Relaxed surfaces of InAlO3 (P63mc)

Miller indices refer to the conventional cell with roughly a = 3.2 Å, c = 23.8 Å. A slab's termination, or an adsorbate's site, needn't be the most stable one. Unless it was free, the lattice is the bulk crystal's, which may come from another functional.

A (10-10) slab (16 Al, 16 In and 48 O atoms), relaxed in r2SCAN with the first 40 atoms held:
80
Lattice="3.2453 0 0 0 23.8306 0 0 0 26.5187" pbc="T T F"
O 1.623 0.023 10.917
In 1.623 2.985 10.917
O 1.623 5.969 10.917
In 1.623 8.93 10.917
O 1.623 15.999 10.917
Al 1.623 17.874 10.917
O 1.623 19.76 10.917
Al 0 0.014 11.854
O 0 1.9 11.854
O 0 10.042 11.854
Al 0 11.93 11.854
O 0 13.815 11.854
O 0 21.958 11.854
O 1.623 4.084 12.791
Al 1.623 5.959 12.791
O 1.623 7.845 12.791
O 1.623 11.938 12.791
In 1.623 14.9 12.791
O 1.623 17.884 12.791
In 1.623 20.845 12.791
O 0 0.023 13.728
In 0 2.985 13.728
O 0 5.969 13.728
In 0 8.93 13.728
O 0 15.999 13.728
Al 0 17.874 13.728
O 0 19.76 13.728
Al 1.623 0.014 14.665
O 1.623 1.9 14.665
O 1.623 10.042 14.665
Al 1.623 11.93 14.665
O 1.623 13.815 14.665
O 1.623 21.958 14.665
O 0 4.084 15.601
Al 0 5.959 15.601
O 0 7.845 15.601
O 0 11.938 15.601
In 0 14.9 15.601
O 0 17.884 15.601
In 0 20.845 15.601
O 1.623 4.385 7.024
O 1.623 7.844 7.055
Al 1.623 6.072 7.476
In 0 8.972 7.88
In 0 3.207 8.014
O 0 6.115 8.299
O 1.623 10.419 8.316
O 0 0.058 8.533
O 1.623 2.236 8.854
O 1.623 13.817 9.009
O 1.623 21.722 9.001
Al 1.623 23.574 9.059
Al 1.623 12.045 9.188
O 0 8.077 9.864
In 0 20.826 9.919
O 0 4.143 10.049
O 0 11.843 10.01
In 0 14.995 9.966
Al 0 5.917 10.09
O 0 17.792 10.157
O 1.623 5.877 16.362
Al 1.623 17.832 16.429
O 1.623 16.058 16.47
O 1.623 23.759 16.508
In 1.623 3.08 16.553
In 1.623 8.91 16.6
O 1.623 19.992 16.655
Al 0 0.13 17.331
O 0 1.902 17.509
O 0 9.806 17.518
Al 0 11.659 17.46
O 0 14.151 17.665
O 1.623 11.974 17.985
O 1.623 18.03 18.22
O 0 22.335 18.203
In 1.623 15.122 18.505
In 1.623 20.888 18.639
Al 0 17.987 19.043
O 0 16.301 19.495
O 0 19.76 19.464

A (11-20) slab (28 Al, 28 In and 84 O atoms), relaxed in r2SCAN:
140
Lattice="5.621 0 0 0 23.8306 0 0 0 24.0758" pbc="T T F"
O 0.041 1.795 7.018
O 2.218 4.177 7.041
O 1.961 7.768 7.029
O 5.312 10.111 6.995
O 5.58 13.711 7.018
O 3.403 16.092 7.041
O 3.66 19.684 7.029
O 0.309 22.026 6.995
In 3.881 2.883 7.189
In 3.852 8.647 7.238
In 1.74 14.798 7.189
In 1.769 20.563 7.238
O 4.013 6.236 7.304
O 1.608 18.151 7.304
Al 2.279 5.981 7.389
Al 0.044 11.873 7.414
Al 3.342 17.897 7.389
Al 5.577 23.788 7.414
O 1.749 11.786 7.493
O 3.872 23.702 7.493
In 1.045 3.019 8.634
In 1.053 9.051 8.617
In 4.576 14.934 8.634
In 4.568 20.967 8.617
O 2.838 1.92 8.738
O 4.832 4.086 8.683
O 2.783 13.835 8.738
O 0.789 16.002 8.683
O 1.157 5.92 8.813
Al 4.932 5.991 8.808
O 2.942 9.943 8.792
O 4.464 17.835 8.813
Al 0.689 17.906 8.808
O 2.679 21.858 8.792
O 0.966 0.047 8.908
O 4.967 7.884 8.901
Al 2.826 11.871 8.852
O 4.655 11.963 8.908
O 0.654 19.799 8.901
Al 2.795 23.786 8.852
Al 5.563 0.048 10.449
O 0.023 1.948 10.358
In 3.816 3.015 10.403
O 1.975 4.078 10.385
O 3.937 5.94 10.404
Al 2.055 5.974 10.439
O 2.026 7.845 10.395
In 3.892 8.941 10.439
O 0.134 10.08 10.404
Al 0.058 11.963 10.449
O 5.598 13.863 10.358
In 1.805 14.931 10.403
O 3.646 15.993 10.385
O 1.684 17.855 10.404
Al 3.566 17.89 10.439
O 3.595 19.76 10.395
In 1.729 20.857 10.439
O 5.486 21.995 10.404
O 3.688 0.051 10.458
O 1.933 11.966 10.458
Al 2.749 0.045 12.038
O 0.881 0.086 12.038
O 2.846 1.934 12.038
In 0.999 2.989 12.038
O 4.782 4.089 12.038
O 1.1 5.951 12.038
Al 4.852 5.962 12.038
O 4.838 7.838 12.038
In 1.088 8.929 12.038
O 2.943 10.069 12.038
Al 2.871 11.961 12.038
O 4.74 12.002 12.038
O 2.775 13.85 12.038
In 4.622 14.904 12.038
O 0.839 16.005 12.038
Al 0.769 17.877 12.038
O 4.521 17.866 12.038
O 0.783 19.753 12.038
In 4.533 20.845 12.038
O 2.678 21.985 12.038
Al 5.563 0.048 13.627
O 3.688 0.051 13.618
Al 2.055 5.974 13.637
In 3.892 8.941 13.637
Al 0.058 11.963 13.627
O 1.933 11.966 13.618
Al 3.566 17.89 13.637
In 1.729 20.857 13.637
O 0.023 1.948 13.718
In 3.816 3.015 13.673
O 1.975 4.078 13.691
O 3.937 5.94 13.672
O 2.026 7.845 13.681
O 0.134 10.08 13.672
O 5.598 13.863 13.718
In 1.805 14.931 13.673
O 3.646 15.993 13.691
O 1.684 17.855 13.672
O 3.595 19.76 13.681
O 5.486 21.995 13.672
O 0.966 0.047 15.168
O 4.967 7.884 15.174
Al 2.826 11.871 15.223
O 4.655 11.963 15.168
O 0.654 19.799 15.174
Al 2.795 23.786 15.223
O 2.838 1.92 15.338
O 1.157 5.92 15.263
Al 4.932 5.991 15.268
O 2.942 9.943 15.284
O 2.783 13.835 15.338
O 4.464 17.835 15.263
Al 0.689 17.906 15.268
O 2.679 21.858 15.284
In 1.045 3.019 15.442
O 4.832 4.086 15.393
In 4.576 14.934 15.442
O 0.789 16.002 15.393
In 1.053 9.051 15.459
In 4.568 20.967 15.459
O 1.749 11.786 16.583
O 3.872 23.702 16.583
Al 2.279 5.981 16.687
Al 0.044 11.873 16.662
Al 3.342 17.897 16.687
Al 5.577 23.788 16.662
O 4.013 6.236 16.772
In 3.852 8.647 16.838
O 1.608 18.151 16.772
In 1.769 20.563 16.838
In 3.881 2.883 16.887
In 1.74 14.798 16.887
O 2.218 4.177 17.035
O 1.961 7.768 17.046
O 3.403 16.092 17.035
O 3.66 19.684 17.046
O 0.041 1.795 17.058
O 5.312 10.111 17.081
O 5.58 13.711 17.058
O 0.309 22.026 17.081

A (20-21) slab (32 Al, 32 In and 96 O atoms), relaxed in r2SCAN with the first 70 atoms held:
160
Lattice="3.2453 0 0 1.6226 47.744 0 0 0 27.4204" pbc="T T F"
O 3.245 27.645 11.378
Al 3.245 29.517 11.489
O 1.623 45.543 11.495
O 1.623 15.696 11.612
O 3.245 31.4 11.6
Al 1.623 47.427 11.606
O 3.245 1.566 11.717
Al 1.623 17.567 11.723
O 1.623 19.45 11.834
O 3.245 35.486 11.841
In 3.245 38.443 12.015
O 1.623 23.536 12.075
O 3.245 9.694 12.197
In 1.623 26.493 12.249
O 3.245 41.422 12.191
Al 3.245 11.578 12.308
O 3.245 13.46 12.419
O 1.623 29.472 12.425
In 3.245 44.377 12.365
In 1.623 32.428 12.599
O 1.623 3.691 12.781
Al 1.623 5.563 12.892
O 3.245 21.589 12.898
O 1.623 7.445 13.003
Al 3.245 23.473 13.009
O 1.623 39.485 13.015
O 3.245 25.355 13.12
Al 1.623 41.357 13.125
O 1.623 11.531 13.244
O 1.623 43.24 13.236
In 1.623 14.488 13.418
O 1.623 47.326 13.477
O 1.623 17.467 13.594
O 3.245 33.483 13.6
In 3.245 2.538 13.652
Al 3.245 35.367 13.711
O 3.245 5.517 13.827
In 1.623 20.423 13.768
O 3.245 37.249 13.822
In 3.245 8.473 14.002
O 1.623 27.48 14.184
Al 1.623 29.352 14.294
O 3.245 45.378 14.301
O 3.245 15.53 14.418
O 1.623 31.235 14.405
Al 3.245 47.262 14.412
O 1.623 1.4 14.523
Al 3.245 17.402 14.528
O 3.245 19.285 14.639
O 1.623 35.321 14.646
In 1.623 38.277 14.821
O 3.245 23.371 14.88
O 1.623 9.528 15.002
O 1.623 41.256 14.996
Al 1.623 11.413 15.113
In 3.245 26.327 15.054
O 1.623 13.295 15.224
O 3.245 29.306 15.23
In 1.623 44.212 15.171
In 3.245 32.262 15.404
O 3.245 3.525 15.587
Al 3.245 5.397 15.697
O 1.623 21.423 15.704
O 3.245 7.28 15.808
Al 1.623 23.307 15.815
O 3.245 39.319 15.821
O 1.623 25.189 15.926
Al 3.245 41.191 15.931
O 3.245 11.366 16.049
O 3.245 43.074 16.042
O 1.623 4.529 6.982
O 1.623 7.924 7.287
Al 1.623 6.163 7.604
In 3.245 3.342 7.905
O 3.245 34.082 7.932
In 3.245 9.052 8.149
O 3.245 37.517 8.067
O 3.245 6.06 8.442
O 1.623 27.93 8.414
Al 3.245 35.743 8.4
O 1.623 10.464 8.548
O 1.623 47.617 8.522
O 1.623 2.239 8.592
O 1.623 31.399 8.705
O 3.245 45.379 8.67
Al 1.623 29.664 8.921
Al 3.245 47.17 8.92
O 1.623 35.798 9.225
In 1.623 38.403 9.151
In 3.245 26.846 9.352
In 3.245 32.609 9.469
In 1.623 44.359 9.51
Al 1.623 11.912 9.634
O 1.623 13.684 9.577
O 3.245 23.662 9.605
O 1.623 41.635 9.562
O 3.245 29.543 9.707
O 3.245 8.033 10.039
O 3.245 3.961 10.096
O 1.623 21.609 10.072
O 3.245 39.542 10.073
Al 3.245 5.73 10.202
Al 1.623 23.528 10.213
O 1.623 25.659 10.154
Al 3.245 41.474 10.276
O 3.245 11.622 10.459
O 3.245 43.392 10.499
In 3.245 14.772 10.601
In 1.623 2.568 10.717
O 1.623 33.61 10.714
O 3.245 47.521 10.778
In 3.245 20.618 10.903
O 1.623 5.933 11.013
O 3.245 17.529 10.964
Al 1.623 35.454 10.994
O 1.623 37.412 11.107
In 1.623 8.622 11.252
O 3.245 47.056 16.239
In 3.245 14.205 16.311
O 3.245 17.538 16.434
In 1.623 2.438 16.467
O 1.623 5.293 16.453
In 3.245 20.238 16.508
O 1.623 33.246 16.493
Al 1.623 35.185 16.529
O 1.623 37.252 16.769
In 1.623 8.246 16.86
Al 1.623 47.17 17.036
O 1.623 15.489 17.126
O 3.245 27.168 17.094
Al 3.245 29.136 17.113
Al 1.623 17.268 17.225
O 3.245 31.065 17.239
O 3.245 35.275 17.208
O 3.245 1.185 17.353
O 1.623 19.457 17.628
O 1.623 45.376 17.637
O 1.623 23.093 17.66
In 3.245 38.176 17.699
O 3.245 41.167 17.727
O 3.245 9.082 17.848
O 1.623 29.089 17.836
Al 3.245 10.911 17.87
In 1.623 26.097 17.916
In 3.245 43.897 18.107
In 1.623 31.945 18.223
O 1.623 11.254 18.366
O 3.245 13.551 18.356
Al 3.245 23.22 18.522
Al 1.623 41.019 18.505
O 1.623 39.285 18.77
O 3.245 24.952 18.854
O 1.623 17.339 19.024
O 1.623 42.801 18.969
In 1.623 14.541 19.188
O 3.245 21.645 19.393
In 1.623 20.197 19.643
Al 3.245 17.3 19.86
O 3.245 15.602 20.263
O 3.245 19.009 20.402

A (21-30) slab (40 Al, 40 In and 120 O atoms), relaxed in r2SCAN with the first 80 atoms held:
200
Lattice="8.5861 0 0 0 23.8306 0 0 0 25.3167" pbc="T T F"
O 3.066 0.023 10.711
In 3.066 2.985 10.711
O 3.066 5.969 10.711
In 3.066 8.93 10.711
O 3.066 15.999 10.711
Al 3.066 17.874 10.711
O 3.066 19.76 10.711
Al 4.906 0.014 11.065
O 4.906 1.9 11.065
O 4.906 10.042 11.065
Al 4.906 11.93 11.065
O 4.906 13.815 11.065
O 4.906 21.958 11.065
O 6.746 4.084 11.419
Al 6.746 5.959 11.419
O 6.746 7.845 11.419
O 6.746 11.938 11.419
In 6.746 14.9 11.419
O 6.746 17.884 11.419
In 6.746 20.845 11.419
O 0 0.023 11.773
In 0 2.985 11.773
O 0 5.969 11.773
In 0 8.93 11.773
O 0 15.999 11.773
Al 0 17.874 11.773
O 0 19.76 11.773
Al 1.84 0.014 12.127
O 1.84 1.9 12.127
O 1.84 10.042 12.127
Al 1.84 11.93 12.127
O 1.84 13.815 12.127
O 1.84 21.958 12.127
O 3.68 4.084 12.481
Al 3.68 5.959 12.481
O 3.68 7.845 12.481
O 3.68 11.938 12.481
In 3.68 14.9 12.481
O 3.68 17.884 12.481
In 3.68 20.845 12.481
O 5.52 0.023 12.835
In 5.52 2.985 12.835
O 5.52 5.969 12.835
In 5.52 8.93 12.835
O 5.52 15.999 12.835
Al 5.52 17.874 12.835
O 5.52 19.76 12.835
Al 7.36 0.014 13.189
O 7.36 1.9 13.189
O 7.36 10.042 13.189
Al 7.36 11.93 13.189
O 7.36 13.815 13.189
O 7.36 21.958 13.189
O 0.613 4.084 13.544
Al 0.613 5.959 13.544
O 0.613 7.845 13.544
O 0.613 11.938 13.544
In 0.613 14.9 13.544
O 0.613 17.884 13.544
In 0.613 20.845 13.544
O 2.453 0.023 13.898
In 2.453 2.985 13.898
O 2.453 5.969 13.898
In 2.453 8.93 13.898
O 2.453 15.999 13.898
Al 2.453 17.874 13.898
O 2.453 19.76 13.898
Al 4.293 0.014 14.252
O 4.293 1.9 14.252
O 4.293 10.042 14.252
Al 4.293 11.93 14.252
O 4.293 13.815 14.252
O 4.293 21.958 14.252
O 6.133 4.084 14.606
Al 6.133 5.959 14.606
O 6.133 7.845 14.606
O 6.133 11.938 14.606
In 6.133 14.9 14.606
O 6.133 17.884 14.606
In 6.133 20.845 14.606
O 4.557 10.95 6.818
O 1.896 7.847 7.038
O 2.049 4.178 7.133
In 3.438 9.347 7.303
Al 2.129 6.02 7.462
In 3.685 2.589 7.603
O 5.668 1.836 7.689
O 5.87 22.162 7.657
O 3.717 0.221 7.831
O 3.792 6.142 7.806
O 5.53 13.898 7.819
Al 5.268 12.069 7.967
Al 5.442 0.042 8.069
O 7.388 4.29 8.199
O 7.325 7.788 8.164
O 1.912 10.475 8.282
In 7.232 15.239 8.296
In 7.416 20.967 8.259
O 7.159 17.639 8.373
In 0.634 3.283 8.513
Al 7.433 6.033 8.505
In 0.571 8.78 8.454
O 0.577 16.091 8.46
O 0.42 19.652 8.469
O 0.708 6.03 8.665
O 6.72 11.456 8.667
O 2.381 13.785 8.818
Al 0.272 17.866 8.776
O 0.669 23.691 8.765
O 2.582 21.827 8.889
O 2.248 1.989 8.952
O 4.254 8.499 9.022
Al 2.398 23.693 8.965
Al 2.33 12.026 9.098
O 4.352 3.917 9.241
Al 4.332 5.705 9.348
In 4.196 14.784 9.272
In 4.292 20.82 9.266
O 4.094 11.901 9.412
O 4.236 17.964 9.392
In 6.217 2.909 9.521
O 6.103 19.83 9.532
In 6.184 9.103 9.555
O 6.186 0.069 9.733
O 6.059 6.028 9.727
Al 5.956 17.875 9.656
O 7.93 13.823 9.812
O 5.907 15.951 9.751
O 8.053 1.98 9.896
Al 8.048 0.031 10.003
O 8.096 9.933 9.971
Al 7.853 11.873 9.985
O 7.979 21.909 10.056
In 1.208 14.928 10.223
In 1.265 20.821 10.238
O 1.292 7.88 10.315
O 1.25 4.142 10.401
Al 1.264 5.983 10.433
O 1.125 11.943 10.424
O 1.181 17.887 10.37
O 8.074 0.028 14.893
O 8.018 5.972 14.947
O 7.95 16.058 14.916
Al 7.935 17.899 14.884
O 7.908 19.795 15.002
In 7.991 3.013 15.094
In 7.934 8.906 15.078
O 1.22 9.994 15.261
Al 1.151 11.946 15.314
O 1.104 21.848 15.345
Al 1.346 23.788 15.331
O 1.146 13.896 15.42
O 1.269 1.907 15.505
O 3.292 4.036 15.566
O 3.014 11.985 15.584
O 3.14 17.943 15.589
Al 3.244 5.96 15.661
O 3.097 7.915 15.784
In 2.982 14.824 15.796
In 3.016 21.018 15.762
O 4.963 6.049 15.924
O 5.106 23.817 15.905
In 5.004 2.869 16.044
Al 4.868 17.621 15.968
In 4.907 8.904 16.051
O 4.847 15.832 16.076
Al 6.87 0.111 16.218
O 4.945 20.414 16.295
O 6.617 9.912 16.427
Al 6.802 11.777 16.351
O 6.952 13.904 16.365
O 6.818 1.87 16.498
Al 0.342 5.951 16.541
O 8.531 11.775 16.552
O 2.479 23.372 16.65
O 8.491 17.945 16.652
O 0.194 7.736 16.847
In 8.565 15.198 16.804
Al 1.767 17.948 16.812
O 0.037 4.176 16.857
O 2.04 5.724 16.944
In 0.042 20.696 16.863
In 1.968 3.324 17.02
O 7.287 22.39 17.035
In 1.784 9.052 17.057
O 1.812 16.205 17.118
Al 3.757 11.957 17.248
O 1.875 19.703 17.153
Al 3.931 0.154 17.349
O 3.669 1.982 17.498
O 5.482 12.136 17.486
O 5.408 18.057 17.51
O 3.532 13.751 17.628
O 3.329 10.247 17.66
In 5.515 14.505 17.714
Al 7.07 17.936 17.855
In 5.761 21.262 18.013
O 7.15 16.093 18.183
O 7.303 19.763 18.279
O 4.642 22.865 18.499
